Relaxed structures from a DFT study of As substituting for Si at the Σ13 (510)[001] symmetric tilt grain boundary in diamond-cubic Si

They can include metastable forms and reference structures, such as a clean host or a free molecule. Learned potentials proposed many of the starting structures, and made any amorphous part.

A periodic cell (AsSi215, charge +1), relaxed in r2SCAN:
216
Lattice="16.3327 0 0 0 16.3327 0 0 0 16.3327" pbc="T T T"
Si 5.445 2.721 0.001
Si 10.886 2.716 0
Si 2.723 5.45 0
Si 8.164 5.444 0.001
Si 0.005 8.168 0
Si 5.444 8.167 0.001
Si 10.886 8.168 0
Si 2.723 10.889 0.001
Si 8.165 10.889 0.001
Si 13.61 10.889 0.001
Si -0.001 13.609 0.001
Si 5.444 13.609 0.001
Si 10.886 13.609 0.001
Si 2.723 16.331 0
Si 8.164 16.331 0.001
Si 13.604 16.33 0
Si 4.087 1.356 1.359
Si 9.523 1.36 1.363
Si 14.987 1.351 1.354
Si 1.369 4.066 1.354
Si 6.804 4.083 1.361
Si 12.239 4.099 1.354
Si 4.085 6.805 1.363
Si 9.522 6.809 1.359
Si 14.954 6.814 1.354
Si 1.36 9.53 1.363
Si 6.804 9.528 1.362
Si 12.244 9.531 1.359
Si 4.083 12.249 1.362
Si 9.525 12.249 1.362
Si 14.971 12.249 1.361
Si 1.364 14.967 1.359
Si 6.804 14.97 1.362
Si 12.248 14.968 1.363
Si 2.733 2.721 2.724
Si 8.162 2.72 2.723
Si 13.572 2.684 2.686
Si 5.446 5.445 2.723
Si 10.875 5.444 2.724
Si 0.037 5.482 2.686
Si 2.723 8.168 2.718
Si 8.164 8.167 2.724
Si 13.609 8.178 2.724
Si 0 10.891 2.723
Si 5.443 10.888 2.723
Si 10.886 10.889 2.724
Si 2.723 13.609 2.724
Si 8.166 13.611 2.723
Si 13.608 13.607 2.723
Si -0.001 16.32 2.724
Si 5.445 16.331 2.724
Si 10.885 16.33 2.718
Si 1.37 1.351 4.069
Si 6.804 1.359 4.085
Si 12.239 1.351 4.102
Si 4.09 4.083 4.085
Si 9.519 4.083 4.085
As 14.971 4.083 4.086
Si 1.369 6.814 4.102
Si 6.804 6.806 4.085
Si 12.239 6.814 4.069
Si 4.082 9.527 4.087
Si 9.526 9.527 4.084
Si 14.971 9.535 4.085
Si 1.362 12.249 4.085
Si 6.804 12.249 4.085
Si 12.247 12.249 4.085
Si 4.082 14.971 4.084
Si 9.526 14.971 4.087
Si 14.971 14.963 4.085
Si 8.164 -0.002 5.446
Si 5.447 2.72 5.448
Si 10.876 2.721 5.447
Si 2.733 5.444 5.447
Si 8.162 5.445 5.447
Si -0.001 8.178 5.447
Si 5.445 8.167 5.446
Si 2.722 10.889 5.446
Si 8.166 10.888 5.447
Si 13.608 10.891 5.447
Si 0 13.607 5.448
Si 5.443 13.61 5.447
Si 10.886 13.609 5.446
Si 13.609 16.32 5.447
Si 0.037 2.683 5.484
Si 13.571 5.482 5.484
Si 10.885 8.168 5.452
Si 2.723 16.33 5.452
Si 4.086 1.36 6.808
Si 9.522 1.357 6.811
Si 14.954 1.351 6.817
Si 1.37 4.099 6.817
Si 6.804 4.083 6.809
Si 12.239 4.066 6.817
Si 4.086 6.809 6.811
Si 9.523 6.805 6.808
Si 14.987 6.814 6.817
Si 1.364 9.531 6.811
Si 6.804 9.528 6.808
Si 12.248 9.53 6.808
Si 4.083 12.249 6.808
Si 9.525 12.249 6.808
Si 14.971 12.249 6.809
Si 1.36 14.968 6.808
Si 6.804 14.97 6.808
Si 12.245 14.967 6.811
Si 2.724 2.716 8.171
Si 8.164 2.722 8.17
Si 13.61 2.721 8.18
Si -0.001 5.444 8.18
Si 5.445 5.444 8.17
Si 10.885 5.45 8.171
Si 2.723 8.168 8.17
Si 8.164 8.167 8.17
Si 13.604 8.168 8.171
Si -0.001 10.889 8.17
Si 5.444 10.889 8.169
Si 10.886 10.889 8.17
Si 2.723 13.609 8.17
Si 8.165 13.61 8.169
Si 13.61 13.609 8.17
Si 0.005 16.33 8.171
Si 5.444 16.331 8.17
Si 10.886 16.331 8.17
Si 1.36 1.36 9.533
Si 6.804 1.36 9.53
Si 12.245 1.357 9.534
Si 4.082 4.084 9.53
Si 9.526 4.081 9.53
Si 14.971 4.083 9.538
Si 1.364 6.809 9.534
Si 6.804 6.806 9.53
Si 12.248 6.805 9.533
Si 4.084 9.528 9.531
Si 9.526 9.528 9.53
Si 14.973 9.527 9.53
Si 1.361 12.249 9.53
Si 6.804 12.249 9.53
Si 12.248 12.249 9.53
Si 4.083 14.971 9.53
Si 9.525 14.97 9.531
Si 14.969 14.971 9.53
Si 8.165 -0.001 10.891
Si 0 2.72 10.894
Si 5.443 2.721 10.89
Si 10.886 2.722 10.892
Si 2.722 5.444 10.892
Si 8.165 5.445 10.89
Si 13.608 5.445 10.894
Si -0.001 8.167 10.892
Si 5.444 8.166 10.891
Si 10.886 8.167 10.892
Si 2.722 10.889 10.891
Si 8.165 10.889 10.891
Si 13.609 10.888 10.89
Si 0 13.61 10.89
Si 5.444 13.61 10.891
Si 10.887 13.61 10.891
Si 2.723 16.331 10.892
Si 13.61 16.331 10.892
Si 4.083 1.36 12.252
Si 9.525 1.36 12.252
Si 14.971 1.359 12.252
Si 1.362 4.083 12.252
Si 6.804 4.083 12.252
Si 12.247 4.083 12.252
Si 4.083 6.806 12.252
Si 9.525 6.806 12.252
Si 14.971 6.806 12.252
Si 1.361 9.528 12.252
Si 6.804 9.528 12.252
Si 12.248 9.528 12.252
Si 4.083 12.249 12.252
Si 9.526 12.249 12.252
Si 14.971 12.249 12.252
Si 1.361 14.97 12.252
Si 6.804 14.971 12.252
Si 12.248 14.97 12.252
Si 5.444 -0.001 13.612
Si 2.723 2.722 13.611
Si 8.166 2.721 13.613
Si 13.608 2.72 13.61
Si 0 5.445 13.61
Si 5.443 5.445 13.613
Si 10.886 5.444 13.611
Si 2.723 8.167 13.612
Si 8.165 8.167 13.612
Si 13.61 8.167 13.611
Si 0 10.887 13.613
Si 5.444 10.888 13.612
Si 10.887 10.889 13.612
Si 2.722 13.61 13.612
Si 8.165 13.61 13.612
Si 13.609 13.611 13.613
Si -0.001 16.331 13.611
Si 10.886 16.331 13.612
Si 1.364 1.356 14.969
Si 6.804 1.36 14.973
Si 12.248 1.36 14.971
Si 4.082 4.081 14.974
Si 9.526 4.085 14.974
Si 14.971 4.083 14.966
Si 1.36 6.805 14.971
Si 6.804 6.806 14.973
Si 12.244 6.809 14.969
Si 4.083 9.528 14.973
Si 9.525 9.528 14.972
Si 14.969 9.527 14.974
Si 1.361 12.249 14.973
Si 6.804 12.249 14.973
Si 12.248 12.249 14.973
Si 4.084 14.97 14.972
Si 9.526 14.97 14.973
Si 14.973 14.971 14.974
Si -0.001 2.721 16.323
Si 13.609 5.444 16.323

A periodic cell (AsSi231, charge +1), relaxed in r2SCAN:
232
Lattice="10.8885 0 0 5.4442 13.8801 0 0 0 31.4618" pbc="T T T"
Si 5.045 6.422 0.214
Si 10.488 6.422 0.215
Si 5.802 10.141 0.281
Si 11.246 10.142 0.281
Si 4.027 8.533 0.516
Si 9.471 8.534 0.514
Si 3.292 4.96 0.937
Si 8.736 4.961 0.939
Si 5.909 2.291 1.008
Si 11.35 2.292 1.009
Si 6.97 6.303 1.734
Si 12.414 6.3 1.734
Si 8.004 12.911 1.988
Si 13.448 12.913 1.989
Si 6.307 11.191 2.306
Si 11.752 11.191 2.306
Si 4.548 3.692 2.408
Si 9.989 3.692 2.411
Si 8.403 8.023 2.607
Si 13.846 8.02 2.608
Si 1.581 1.036 2.743
Si 7.027 1.038 2.745
Si 9.876 12.277 3.318
Si 15.32 12.277 3.318
Si 5.811 5.302 3.483
Si 11.252 5.305 3.484
Si 3.056 2.568 3.84
Si 8.499 2.57 3.848
Si 7.234 9.67 3.833
Si 12.679 9.669 3.831
Si 4.377 6.983 4.293
Si 9.816 6.984 4.292
Si 0.258 0.054 4.409
Si 5.705 0.05 4.409
Si 1.767 4.218 4.972
Si 7.21 4.226 4.979
Si 8.606 11.182 4.981
Si 14.05 11.179 4.978
Si 5.791 8.576 5.365
Si 11.233 8.576 5.361
Si 4.381 1.596 5.524
Si 9.825 1.592 5.534
Si 7.147 12.813 5.945
Si 12.596 12.809 5.944
Si 3.067 5.903 5.953
Si 8.526 5.901 5.957
Si 5.802 3.173 6.559
Si 11.23 3.203 6.552
Si 4.503 10.134 6.568
Si 9.943 10.13 6.569
Si 7.137 7.492 6.999
Si 12.583 7.504 7.001
Si 3.065 0.486 7.097
Si 8.493 0.49 7.1
Si 4.473 4.869 7.524
Si 9.869 4.841 7.564
Si 5.828 11.767 7.61
Si 11.27 11.765 7.606
Si 1.672 2.058 8.132
Si 8.548 9.047 8.119
Si 13.993 9.059 8.117
Si 7.163 2.098 8.16
Si 5.778 6.458 8.64
Si 11.208 6.452 8.604
Si 9.859 13.318 8.725
Si 15.305 13.326 8.718
As 3.071 3.752 9.164
Si 8.516 3.75 9.162
Si 7.225 10.686 9.158
Si 12.668 10.692 9.157
Si 5.812 1.031 9.751
Si 11.242 1.037 9.784
Si 4.431 8.021 9.78
Si 9.877 8.009 9.786
Si 7.111 5.343 10.194
Si 12.512 5.393 10.223
Si 8.516 12.241 10.364
Si 13.959 12.251 10.361
Si 9.926 2.72 10.747
Si 11.331 9.643 10.747
Si 4.519 2.688 10.796
Si 5.886 9.646 10.752
Si 3.001 6.897 11.324
Si 8.425 6.89 11.319
Si 7.092 13.824 11.437
Si 12.538 13.84 11.438
Si 5.784 4.386 11.887
Si 11.213 4.359 11.894
Si 4.508 11.154 11.897
Si 9.958 11.151 11.898
Si 8.533 1.637 12.245
Si 3.067 1.631 12.252
Si 7.154 8.546 12.411
Si 12.594 8.543 12.41
Si 4.305 5.904 12.995
Si 9.745 5.907 12.986
Si 5.677 12.796 13.127
Si 11.126 12.799 13.122
Si 7.269 3.245 13.321
Si 1.825 3.253 13.329
Si 9.031 9.63 13.425
Si 14.474 9.629 13.422
Si 5.285 7.912 13.743
Si 10.727 7.909 13.744
Si 4.251 0.64 13.995
Si 9.69 0.639 13.997
Si 3.186 4.651 14.729
Si 8.629 4.65 14.722
Si 6.014 1.982 14.794
Si 11.456 1.979 14.794
Si 6.75 12.287 15.216
Si 12.192 12.288 15.216
Si 13.968 10.678 15.449
Si 2.322 0.52 15.515
Si 7.766 0.519 15.517
Si 8.526 10.679 15.451
Si 5.088 3.74 16.024
Si 10.528 3.739 16.022
Si 5.84 7.46 15.957
Si 11.284 7.46 15.957
Si 12.301 5.35 16.257
Si 6.86 5.351 16.255
Si 7.594 8.921 16.676
Si 13.037 8.921 16.676
Si 4.979 11.589 16.75
Si 10.424 11.59 16.751
Si 3.914 7.581 17.474
Si 9.359 7.582 17.474
Si 2.883 0.971 17.728
Si 8.326 0.97 17.73
Si 4.578 2.691 18.049
Si 10.021 2.69 18.048
Si 6.341 10.189 18.15
Si 11.786 10.189 18.15
Si 7.928 5.861 18.35
Si 2.483 5.861 18.351
Si 9.303 12.845 18.484
Si 14.747 12.844 18.485
Si 1.01 1.604 19.056
Si 6.454 1.604 19.058
Si 5.074 8.579 19.225
Si 10.519 8.58 19.226
Si 3.653 4.214 19.572
Si 9.097 4.213 19.572
Si 7.831 11.312 19.586
Si 13.275 11.312 19.587
Si 6.513 6.9 20.033
Si 11.957 6.901 20.033
Si 10.629 13.827 20.149
Si 16.074 13.827 20.149
Si 2.281 2.702 20.717
Si 7.725 2.702 20.718
Si 9.12 9.661 20.72
Si 14.564 9.661 20.72
Si 5.095 5.309 21.103
Si 10.54 5.309 21.103
Si 6.504 12.284 21.272
Si 11.948 12.284 21.272
Si 3.733 1.069 21.682
Si 9.178 1.069 21.681
Si 7.805 7.983 21.698
Si 13.249 7.983 21.698
Si 6.385 3.75 22.305
Si 11.829 3.749 22.305
Si 5.093 10.691 22.301
Si 10.537 10.691 22.301
Si 3.749 6.389 22.74
Si 9.193 6.389 22.74
Si 7.839 13.386 22.837
Si 13.284 13.386 22.837
Si 5.062 2.111 23.342
Si 10.507 2.111 23.342
Si 6.453 9.04 23.3
Si 11.897 9.04 23.3
Si 2.34 4.83 23.852
Si 7.784 4.83 23.852
Si 9.175 11.781 23.894
Si 14.619 11.781 23.894
Si 5.117 7.435 24.357
Si 10.561 7.435 24.357
Si 1.027 0.552 24.454
Si 6.471 0.552 24.454
Si 3.663 3.192 24.889
Si 9.107 3.191 24.889
Si 7.816 10.13 24.893
Si 13.26 10.13 24.893
Si 6.456 5.872 25.512
Si 11.9 5.872 25.512
Si 5.083 12.838 25.496
Si 10.527 12.838 25.496
Si 3.782 8.538 25.922
Si 9.226 8.538 25.922
Si 2.373 1.633 26.091
Si 7.817 1.632 26.091
Si 5.003 4.239 26.477
Si 10.447 4.239 26.477
Si 6.398 11.16 26.474
Si 11.842 11.16 26.474
Si 7.908 6.994 27.044
Si 13.352 6.994 27.044
Si 3.791 0.041 27.161
Si 9.235 0.041 27.161
Si 6.374 2.727 27.622
Si 11.819 2.727 27.622
Si 5.109 9.509 27.608
Si 10.553 9.509 27.608
Si 7.797 12.242 27.968
Si 13.241 12.242 27.969
Si 3.732 5.337 28.137
Si 9.176 5.337 28.136
Si 6.581 7.977 28.708
Si 12.025 7.976 28.709
Si 5.205 1.08 28.845
Si 10.649 1.08 28.845
Si 9.063 10.632 29.043
Si 14.508 10.632 29.044
Si 1.856 4.25 29.146
Si 7.3 4.251 29.146
Si 5.605 5.971 29.463
Si 11.049 5.971 29.464
Si 6.637 13.24 29.719
Si 12.081 13.24 29.719
Si 7.701 9.232 30.443
Si 13.146 9.231 30.444
Si 4.871 11.901 30.518
Si 10.316 11.901 30.517
Si 4.137 1.592 30.939
Si 9.581 1.592 30.938
Si 2.363 3.201 31.172
Si 7.808 3.202 31.172
Si 8.562 13.361 31.237
Si 14.006 13.362 31.237

A periodic cell (AsSi231, charge +1), relaxed in r2SCAN:
232
Lattice="10.8885 0 0 5.4442 13.8801 0 0 0 31.4618" pbc="T T T"
Si 5.044 6.419 0.212
Si 10.487 6.422 0.214
Si 5.804 10.138 0.273
Si 11.25 10.139 0.283
Si 4.029 8.532 0.507
Si 9.47 8.535 0.516
Si 3.292 4.959 0.937
Si 8.737 4.959 0.939
Si 5.908 2.294 1.011
Si 11.352 2.292 1.009
Si 6.967 6.298 1.732
Si 12.41 6.295 1.732
Si 8.008 12.916 1.987
Si 13.448 12.916 1.994
Si 6.313 11.192 2.294
Si 11.754 11.191 2.312
Si 4.544 3.694 2.413
Si 9.99 3.691 2.411
Si 8.401 8.013 2.608
Si 13.847 8.014 2.595
Si 1.585 1.041 2.743
Si 7.026 1.042 2.749
Si 9.877 12.278 3.32
Si 15.338 12.289 3.308
Si 5.816 5.302 3.489
Si 11.255 5.3 3.487
Si 3.057 2.57 3.85
Si 8.499 2.573 3.849
Si 12.667 9.644 3.826
Si 7.241 9.68 3.825
Si 4.353 6.971 4.288
Si 9.813 6.976 4.293
Si 0.258 0.066 4.412
Si 5.7 0.055 4.41
Si 14.014 11.202 4.931
Si 1.763 4.217 4.982
Si 7.206 4.217 4.987
Si 8.611 11.18 4.983
Si 5.821 8.528 5.339
Si 11.225 8.569 5.368
Si 4.379 1.594 5.538
Si 9.825 1.605 5.537
Si 7.157 12.818 5.931
Si 3.082 5.888 5.966
Si 8.524 5.895 5.96
Si 12.588 12.824 5.961
Si 5.791 3.186 6.569
Si 11.236 3.194 6.569
As 4.496 10.134 6.569
Si 9.944 10.131 6.573
Si 7.142 7.485 7.023
Si 12.573 7.48 6.994
Si 3.044 0.497 7.111
Si 8.492 0.504 7.103
Si 4.431 4.834 7.57
Si 9.876 4.845 7.568
Si 5.858 11.816 7.637
Si 11.259 11.772 7.612
Si 8.552 9.05 8.122
Si 1.706 2.103 8.164
Si 7.152 2.103 8.166
Si 13.948 9.028 8.164
Si 5.767 6.436 8.629
Si 11.214 6.446 8.633
Si 9.856 13.334 8.728
Si 15.286 13.339 8.733
Si 3.07 3.749 9.167
Si 8.517 3.752 9.164
Si 7.228 10.677 9.17
Si 12.658 10.71 9.168
Si 5.804 1.046 9.77
Si 11.253 1.043 9.77
Si 4.444 8.003 9.792
Si 9.874 8.007 9.788
Si 7.106 5.341 10.198
Si 12.548 5.34 10.195
Si 8.511 12.254 10.365
Si 13.957 12.252 10.377
Si 4.487 2.721 10.749
Si 9.93 2.719 10.747
Si 5.881 9.644 10.76
Si 11.326 9.637 10.753
Si 2.974 6.886 11.318
Si 8.423 6.885 11.32
Si 7.093 13.84 11.439
Si 12.534 13.844 11.44
Si 5.777 4.37 11.883
Si 11.221 4.369 11.882
Si 4.511 11.156 11.905
Si 9.955 11.154 11.896
Si 3.089 1.64 12.243
Si 8.533 1.64 12.244
Si 7.156 8.542 12.414
Si 12.599 8.544 12.414
Si 4.306 5.905 12.982
Si 9.748 5.901 12.984
Si 5.681 12.803 13.126
Si 11.123 12.802 13.123
Si 1.823 3.249 13.319
Si 7.268 3.25 13.32
Si 9.031 9.63 13.423
Si 14.474 9.63 13.427
Si 5.282 7.909 13.742
Si 10.726 7.907 13.741
Si 4.246 0.642 13.995
Si 9.69 0.643 13.996
Si 8.629 4.65 14.721
Si 3.184 4.651 14.718
Si 6.014 1.982 14.791
Si 11.459 1.982 14.792
Si 6.75 12.289 15.217
Si 12.192 12.288 15.215
Si 8.525 10.681 15.449
Si 2.322 0.52 15.516
Si 7.766 0.52 15.515
Si 13.968 10.682 15.451
Si 5.085 3.741 16.019
Si 10.53 3.741 16.02
Si 5.841 7.46 15.956
Si 11.285 7.46 15.955
Si 6.86 5.349 16.253
Si 12.304 5.35 16.253
Si 7.594 8.921 16.674
Si 13.038 8.921 16.675
Si 4.98 11.591 16.75
Si 10.424 11.59 16.75
Si 3.916 7.582 17.473
Si 9.36 7.582 17.473
Si 2.883 0.971 17.728
Si 8.327 0.97 17.728
Si 4.578 2.691 18.045
Si 10.023 2.691 18.045
Si 6.342 10.189 18.148
Si 11.786 10.189 18.149
Si 2.484 5.861 18.347
Si 7.928 5.861 18.347
Si 9.304 12.845 18.484
Si 14.748 12.845 18.484
Si 1.01 1.604 19.056
Si 6.455 1.605 19.055
Si 5.076 8.58 19.224
Si 10.519 8.58 19.224
Si 3.653 4.214 19.569
Si 9.097 4.214 19.57
Si 7.832 11.312 19.585
Si 13.276 11.312 19.585
Si 6.514 6.9 20.031
Si 11.958 6.901 20.031
Si 10.631 13.828 20.148
Si 16.075 13.828 20.148
Si 2.282 2.702 20.715
Si 7.726 2.702 20.715
Si 9.12 9.662 20.718
Si 14.565 9.662 20.718
Si 5.096 5.309 21.101
Si 10.54 5.309 21.101
Si 6.505 12.284 21.27
Si 11.949 12.284 21.27
Si 3.735 1.069 21.68
Si 9.179 1.069 21.68
Si 7.806 7.983 21.697
Si 13.25 7.984 21.696
Si 6.385 3.75 22.304
Si 11.83 3.75 22.304
Si 5.094 10.691 22.299
Si 10.539 10.691 22.299
Si 3.75 6.389 22.738
Si 9.194 6.389 22.738
Si 7.84 13.387 22.835
Si 13.285 13.386 22.835
Si 5.063 2.111 23.341
Si 10.508 2.112 23.341
Si 6.454 9.04 23.298
Si 11.898 9.04 23.298
Si 7.785 4.83 23.85
Si 2.341 4.83 23.85
Si 9.176 11.781 23.893
Si 14.621 11.781 23.893
Si 5.118 7.435 24.355
Si 10.563 7.435 24.355
Si 1.028 0.552 24.453
Si 6.472 0.552 24.453
Si 3.663 3.191 24.887
Si 9.108 3.192 24.887
Si 7.817 10.13 24.892
Si 13.261 10.131 24.892
Si 6.457 5.871 25.511
Si 11.901 5.872 25.511
Si 5.085 12.838 25.495
Si 10.528 12.838 25.495
Si 3.783 8.537 25.921
Si 9.227 8.537 25.92
Si 2.374 1.633 26.091
Si 7.819 1.632 26.089
Si 5.004 4.238 26.476
Si 10.448 4.239 26.475
Si 6.4 11.16 26.474
Si 11.843 11.161 26.473
Si 7.909 6.993 27.042
Si 13.353 6.993 27.043
Si 3.793 0.041 27.161
Si 9.236 0.041 27.16
Si 6.376 2.727 27.621
Si 11.819 2.728 27.622
Si 5.111 9.509 27.606
Si 10.555 9.509 27.606
Si 7.8 12.241 27.968
Si 13.242 12.242 27.968
Si 3.733 5.337 28.135
Si 9.177 5.337 28.135
Si 6.583 7.975 28.707
Si 12.026 7.976 28.706
Si 5.208 1.08 28.846
Si 10.65 1.08 28.845
Si 9.067 10.632 29.044
Si 14.509 10.632 29.041
Si 7.301 4.249 29.145
Si 1.856 4.251 29.146
Si 5.606 5.969 29.461
Si 11.048 5.971 29.463
Si 6.639 13.24 29.718
Si 12.084 13.239 29.721
Si 7.704 9.23 30.44
Si 13.147 9.231 30.44
Si 4.874 11.9 30.515
Si 10.319 11.9 30.521
Si 4.139 1.593 30.94
Si 9.582 1.591 30.94
Si 2.364 3.2 31.17
Si 7.808 3.201 31.171
Si 8.565 13.362 31.235
Si 14.01 13.359 31.239

A periodic cell (AsSi231, charge +1), relaxed in r2SCAN:
232
Lattice="10.8885 0 0 5.4442 13.8801 0 0 0 31.4618" pbc="T T T"
Si 5.046 6.422 0.213
Si 10.489 6.423 0.214
Si 5.804 10.142 0.28
Si 11.246 10.143 0.281
Si 4.029 8.534 0.514
Si 9.472 8.534 0.513
Si 3.293 4.961 0.936
Si 8.739 4.96 0.94
Si 5.909 2.29 1.006
Si 11.35 2.291 1.009
Si 6.972 6.303 1.732
Si 12.415 6.301 1.732
Si 8.004 12.911 1.988
Si 13.449 12.913 1.989
Si 6.307 11.191 2.306
Si 11.751 11.194 2.307
Si 4.547 3.69 2.404
Si 9.993 3.692 2.414
Si 8.404 8.022 2.606
Si 13.843 8.024 2.606
Si 1.577 1.034 2.743
Si 7.026 1.039 2.743
Si 9.874 12.28 3.321
Si 15.319 12.277 3.318
Si 5.809 5.3 3.479
Si 11.257 5.308 3.486
Si 3.056 2.566 3.835
Si 8.501 2.566 3.848
Si 7.237 9.67 3.829
Si 12.678 9.671 3.833
Si 4.386 6.989 4.286
Si 9.818 6.985 4.292
Si 0.257 0.051 4.411
Si 5.708 0.054 4.412
Si 1.759 4.2 4.977
Si 7.218 4.234 4.972
Si 8.607 11.178 4.98
Si 14.049 11.182 4.979
Si 5.791 8.584 5.365
Si 11.236 8.574 5.362
Si 4.364 1.587 5.529
Si 9.825 1.593 5.534
Si 3.039 5.921 5.92
Si 7.15 12.808 5.945
Si 12.593 12.809 5.948
Si 8.534 5.9 5.963
Si 5.826 3.144 6.538
Si 11.23 3.188 6.566
Si 4.5 10.138 6.57
Si 9.945 10.129 6.571
Si 7.143 7.498 6.99
Si 12.573 7.505 7.02
Si 3.048 0.483 7.106
Si 8.49 0.493 7.1
As 4.431 4.841 7.568
Si 9.877 4.841 7.568
Si 5.823 11.773 7.61
Si 11.268 11.766 7.611
Si 1.704 2.087 8.149
Si 8.545 9.055 8.125
Si 13.992 9.061 8.119
Si 7.161 2.094 8.181
Si 11.206 6.448 8.627
Si 5.807 6.486 8.656
Si 9.858 13.322 8.726
Si 15.302 13.332 8.724
Si 3.041 3.718 9.213
Si 8.524 3.749 9.165
Si 7.22 10.692 9.158
Si 12.665 10.693 9.162
Si 5.804 1.03 9.771
Si 11.248 1.043 9.772
Si 4.413 8.018 9.79
Si 9.872 8.013 9.786
Si 7.11 5.328 10.207
Si 12.541 5.359 10.2
Si 8.513 12.246 10.366
Si 13.96 12.249 10.364
Si 5.887 9.642 10.749
Si 4.508 2.713 10.761
Si 9.934 2.718 10.751
Si 11.327 9.644 10.751
Si 2.979 6.889 11.329
Si 8.422 6.893 11.318
Si 7.094 13.836 11.435
Si 12.542 13.835 11.44
Si 5.779 4.373 11.895
Si 11.221 4.367 11.884
Si 4.51 11.151 11.897
Si 9.955 11.154 11.899
Si 3.082 1.639 12.242
Si 8.534 1.636 12.244
Si 7.151 8.544 12.414
Si 12.594 8.547 12.414
Si 4.303 5.904 12.992
Si 9.746 5.903 12.982
Si 5.682 12.798 13.122
Si 11.125 12.8 13.123
Si 7.274 3.247 13.323
Si 1.824 3.251 13.322
Si 9.029 9.631 13.424
Si 14.473 9.632 13.425
Si 5.281 7.911 13.744
Si 10.723 7.908 13.741
Si 4.249 0.643 13.992
Si 9.692 0.638 13.995
Si 3.185 4.649 14.725
Si 8.632 4.649 14.722
Si 6.015 1.981 14.793
Si 11.458 1.979 14.791
Si 6.75 12.288 15.215
Si 12.192 12.288 15.216
Si 2.324 0.52 15.513
Si 7.767 0.518 15.516
Si 8.525 10.68 15.45
Si 13.968 10.681 15.45
Si 5.087 3.74 16.021
Si 10.531 3.738 16.021
Si 5.84 7.46 15.957
Si 11.283 7.459 15.955
Si 6.861 5.35 16.253
Si 12.303 5.349 16.255
Si 7.594 8.921 16.676
Si 13.037 8.92 16.674
Si 4.98 11.591 16.749
Si 10.424 11.589 16.75
Si 3.914 7.581 17.473
Si 9.359 7.581 17.474
Si 2.884 0.97 17.727
Si 8.327 0.97 17.729
Si 4.579 2.691 18.047
Si 10.022 2.69 18.046
Si 6.341 10.189 18.149
Si 11.786 10.188 18.149
Si 2.483 5.861 18.349
Si 7.928 5.861 18.348
Si 9.303 12.845 18.484
Si 14.748 12.845 18.484
Si 1.011 1.604 19.055
Si 6.455 1.604 19.056
Si 5.075 8.58 19.224
Si 10.519 8.579 19.224
Si 3.653 4.213 19.57
Si 9.097 4.213 19.57
Si 7.831 11.312 19.585
Si 13.276 11.312 19.585
Si 6.513 6.9 20.031
Si 11.957 6.9 20.032
Si 10.63 13.827 20.148
Si 16.075 13.828 20.148
Si 2.281 2.702 20.716
Si 7.726 2.702 20.716
Si 9.12 9.661 20.719
Si 14.564 9.661 20.719
Si 5.096 5.309 21.102
Si 10.54 5.308 21.102
Si 6.504 12.284 21.271
Si 11.949 12.284 21.271
Si 3.734 1.069 21.681
Si 9.178 1.069 21.68
Si 7.805 7.983 21.697
Si 13.25 7.983 21.697
Si 6.385 3.75 22.304
Si 11.829 3.749 22.304
Si 5.094 10.691 22.3
Si 10.538 10.691 22.3
Si 3.749 6.389 22.739
Si 9.193 6.389 22.739
Si 7.84 13.386 22.836
Si 13.284 13.386 22.836
Si 5.063 2.112 23.341
Si 10.507 2.112 23.341
Si 6.453 9.04 23.299
Si 11.898 9.04 23.299
Si 2.341 4.83 23.851
Si 7.785 4.83 23.851
Si 9.175 11.781 23.893
Si 14.62 11.781 23.893
Si 5.118 7.435 24.356
Si 10.562 7.435 24.356
Si 1.027 0.552 24.453
Si 6.471 0.552 24.453
Si 3.663 3.192 24.888
Si 9.107 3.192 24.888
Si 7.816 10.13 24.892
Si 13.26 10.13 24.892
Si 6.456 5.872 25.511
Si 11.9 5.872 25.512
Si 5.083 12.838 25.495
Si 10.527 12.838 25.495
Si 3.782 8.538 25.921
Si 9.227 8.538 25.921
Si 2.374 1.633 26.09
Si 7.818 1.632 26.09
Si 5.004 4.239 26.476
Si 10.448 4.239 26.476
Si 6.398 11.16 26.473
Si 11.842 11.16 26.473
Si 7.908 6.994 27.043
Si 13.352 6.994 27.044
Si 3.791 0.041 27.16
Si 9.235 0.041 27.161
Si 6.375 2.728 27.622
Si 11.819 2.727 27.622
Si 5.109 9.51 27.607
Si 10.554 9.51 27.607
Si 7.797 12.242 27.968
Si 13.241 12.242 27.968
Si 3.732 5.337 28.136
Si 9.177 5.338 28.136
Si 6.582 7.977 28.707
Si 12.026 7.977 28.709
Si 5.205 1.081 28.844
Si 10.65 1.081 28.844
Si 9.064 10.633 29.042
Si 14.508 10.633 29.044
Si 1.856 4.251 29.145
Si 7.301 4.251 29.146
Si 5.606 5.971 29.462
Si 11.05 5.971 29.463
Si 6.637 13.24 29.719
Si 12.081 13.241 29.719
Si 7.702 9.232 30.442
Si 13.146 9.232 30.444
Si 4.871 11.901 30.517
Si 10.316 11.901 30.517
Si 4.137 1.592 30.938
Si 9.582 1.592 30.938
Si 2.363 3.201 31.171
Si 7.81 3.202 31.172
Si 8.562 13.361 31.236
Si 14.006 13.362 31.237
